Relaxed structures: Fm-3m Au(111) on Im-3m V(100)

6 cells of Au(111) on 5 of V(100), with [10-1] along [001]; the film is strained by +2.5% and −1.4% in the plane and −0.8% along its normal. The learned potential PET-MAD placed the film on the substrate, for up to three pairs of terminations. DFT then relaxed up to 6 Å on each side of the interface, with the rest of the substrate held and the rest of the film rigid, and the same atoms of each slab alone.

The interface (Au30V40), relaxed in r2SCAN+rVV10:
70
Lattice="2.9789 0 0 0 14.8944 0 0 0 35.84" pbc="T T F"
V 1.486 1.482 7.007
V 1.486 4.461 7.007
V 1.486 7.44 7.007
V 1.486 10.419 7.007
V 1.486 13.398 7.007
V 2.978 2.973 8.343
V 2.978 5.952 8.343
V 2.978 8.931 8.343
V 2.978 11.91 8.343
V 2.978 14.889 8.343
V 1.489 1.487 9.841
V 1.489 4.466 9.841
V 1.489 7.445 9.841
V 1.489 10.423 9.841
V 1.489 13.402 9.841
V 0 2.977 11.367
V 0 5.956 11.367
V 0 8.935 11.367
V 0 11.914 11.367
V 0 14.893 11.367
V 1.487 1.496 12.818
V 1.493 4.489 12.795
V 1.49 7.465 12.836
V 1.484 10.415 12.835
V 1.482 13.396 12.79
V 2.961 0.017 14.325
V 0.007 2.99 14.328
V 0.004 6.015 14.348
V 2.963 11.873 14.34
V 2.973 8.944 14.386
V 1.457 13.486 15.737
V 1.48 1.502 15.806
V 1.501 4.413 15.751
V 1.491 7.442 15.859
V 1.468 10.455 15.854
V 0.007 5.667 17.144
V 2.941 12.244 17.136
V 2.915 0.093 17.286
V 0.03 2.905 17.281
V 2.964 8.95 17.251
Au 1.465 10.767 18.747
Au 1.483 7.141 18.76
Au 1.472 1.5 19.096
Au 1.558 4.337 19.1
Au 1.388 13.56 19.112
Au 2.963 8.963 20.188
Au 0.285 5.038 21.491
Au 2.669 12.874 21.506
Au 0.889 0.329 21.6
Au 2.073 2.691 21.588
Au 1.566 7.351 21.81
Au 1.381 10.556 21.828
Au 2.931 1.487 24.079
Au 1.442 3.969 24.079
Au 2.931 6.452 24.079
Au 1.442 8.934 24.079
Au 2.931 11.417 24.079
Au 1.442 13.899 24.079
Au 1.443 2.3 26.429
Au 2.933 4.783 26.429
Au 1.443 7.265 26.429
Au 2.933 9.748 26.429
Au 1.443 12.23 26.429
Au 2.933 14.712 26.429
Au 1.445 0.639 28.835
Au 2.934 3.122 28.835
Au 1.445 5.604 28.835
Au 2.934 8.086 28.835
Au 1.445 10.569 28.835
Au 2.934 13.051 28.835

The strained slab of Fm-3m Au(111) alone (Au30), relaxed in r2SCAN+rVV10:
30
Lattice="2.9789 0 0 0 14.8944 0 0 0 23.04" pbc="T T F"
Au 1.399 2.384 6.804
Au 2.888 4.865 6.804
Au 1.398 7.347 6.805
Au 2.889 9.83 6.806
Au 1.401 12.314 6.806
Au 2.889 14.797 6.805
Au 1.399 0.691 9.181
Au 2.888 3.173 9.181
Au 1.398 5.654 9.181
Au 2.886 8.136 9.181
Au 1.396 10.62 9.181
Au 2.887 13.103 9.181
Au 2.887 1.476 11.527
Au 1.397 3.958 11.527
Au 2.887 6.441 11.527
Au 1.397 8.923 11.527
Au 2.887 11.405 11.527
Au 1.397 13.888 11.527
Au 1.399 2.289 13.878
Au 2.888 4.772 13.878
Au 1.399 7.254 13.878
Au 2.888 9.736 13.878
Au 1.399 12.219 13.878
Au 2.888 14.701 13.878
Au 1.4 0.628 16.284
Au 2.89 3.11 16.284
Au 1.4 5.593 16.284
Au 2.89 8.075 16.284
Au 1.4 10.558 16.284
Au 2.89 13.04 16.284
